Relaxed crystal structures

CaSn3I8 (R-3m), relaxed in r2SCAN+rVV10:
{"group": "R-3m", "cell": {"a": 4.474, "c": 84.302}, "sites": [["Ca", "3a", 0, 0, 0], ["Sn", "3b", 0, 0, 0.5], ["Sn", "6c", 0, 0, 0.4166], ["I", "6c", 0, 0, 0.0612], ["I", "6c", 0, 0, 0.1446], ["I", "6c", 0, 0, 0.2279], ["I", "6c", 0, 0, 0.3123]]}

Ca2TeI2 (P-3m1), relaxed in r2SCAN+rVV10:
{"group": "P-3m1", "cell": {"a": 4.479, "c": 10.658}, "sites": [["Te", "1a", 0, 0, 0], ["Ca", "2d", "1/3", "2/3", 0.173], ["I", "2d", "2/3", "1/3", 0.338]]}

Ca3SiI2 (P-3m1), relaxed in r2SCAN+rVV10:
{"group": "P-3m1", "cell": {"a": 4.523, "c": 11.49}, "sites": [["Si", "1a", 0, 0, 0], ["Ca", "2d", "1/3", "2/3", 0.1133], ["I", "2d", "2/3", "1/3", 0.3445], ["Ca", "1b", 0, 0, 0.5]]}

CaICl (P3m1), relaxed in r2SCAN+rVV10:
{"group": "P3m1", "cell": {"a": 4.286, "c": 6.295}, "sites": [["Ca", "1a", 0, 0, 0], ["I", "1b", "1/3", "2/3", 0.3007], ["Cl", "1c", "2/3", "1/3", 0.8038]]}

CaMg3I8 (P-3m1), relaxed in r2SCAN+rVV10:
{"group": "P-3m1", "cell": {"a": 4.22, "c": 27.694}, "sites": [["Ca", "1a", 0, 0, 0], ["Mg", "2c", 0, 0, 0.2539], ["Mg", "1b", 0, 0, 0.5], ["I", "2d", "1/3", "2/3", 0.068], ["I", "2d", "2/3", "1/3", 0.1944], ["I", "2d", "1/3", "2/3", 0.3133], ["I", "2d", "2/3", "1/3", 0.4406]]}

CaICl (P-3m1), relaxed in r2SCAN+rVV10:
{"group": "P-3m1", "cell": {"a": 4.279, "c": 12.665}, "sites": [["Ca", "1a", 0, 0, 0], ["Ca", "1b", 0, 0, 0.5], ["I", "2d", "1/3", "2/3", 0.1467], ["Cl", "2d", "2/3", "1/3", 0.3977]]}

CaICl (P-3m1), relaxed in r2SCAN:
{"group": "P-3m1", "cell": {"a": 4.312, "c": 13.219}, "sites": [["Ca", "1a", 0, 0, 0], ["Ca", "1b", 0, 0, 0.5], ["I", "2d", "1/3", "2/3", 0.1403], ["Cl", "2d", "2/3", "1/3", 0.4023]]}

CaICl (C2/m), relaxed in r2SCAN+rVV10:
{"group": "C2/m", "cell": {"a": 13.875, "b": 4.315, "c": 7.322, "beta": 110.64}, "sites": [["Ca", "4i", 0.2473, 0, 0.7606], ["Cl", "4i", 0.3514, 0, 0.1546], ["I", "4i", 0.1083, 0, 0.3204]]}

CaICl (P21/c), relaxed in r2SCAN+rVV10:
{"group": "P2_1/c", "cell": {"a": 6.827, "b": 8.461, "c": 7.402, "beta": 96.79}, "sites": [["Ca", "4e", -0.0013, 0.1252, 0.762], ["Cl", "4e", 0.1889, 0.1318, 0.1086], ["I", "4e", 0.2792, 0.6174, 0.1076]]}

CaICl (R-3m), relaxed in r2SCAN+rVV10:
{"group": "R-3m", "cell": {"a": 4.482, "c": 33.649}, "sites": [["Ca", "6c", 0, 0, 0.3958], ["Cl", "6c", 0, 0, 0.3026], ["I", "6c", 0, 0, 0.1158]]}
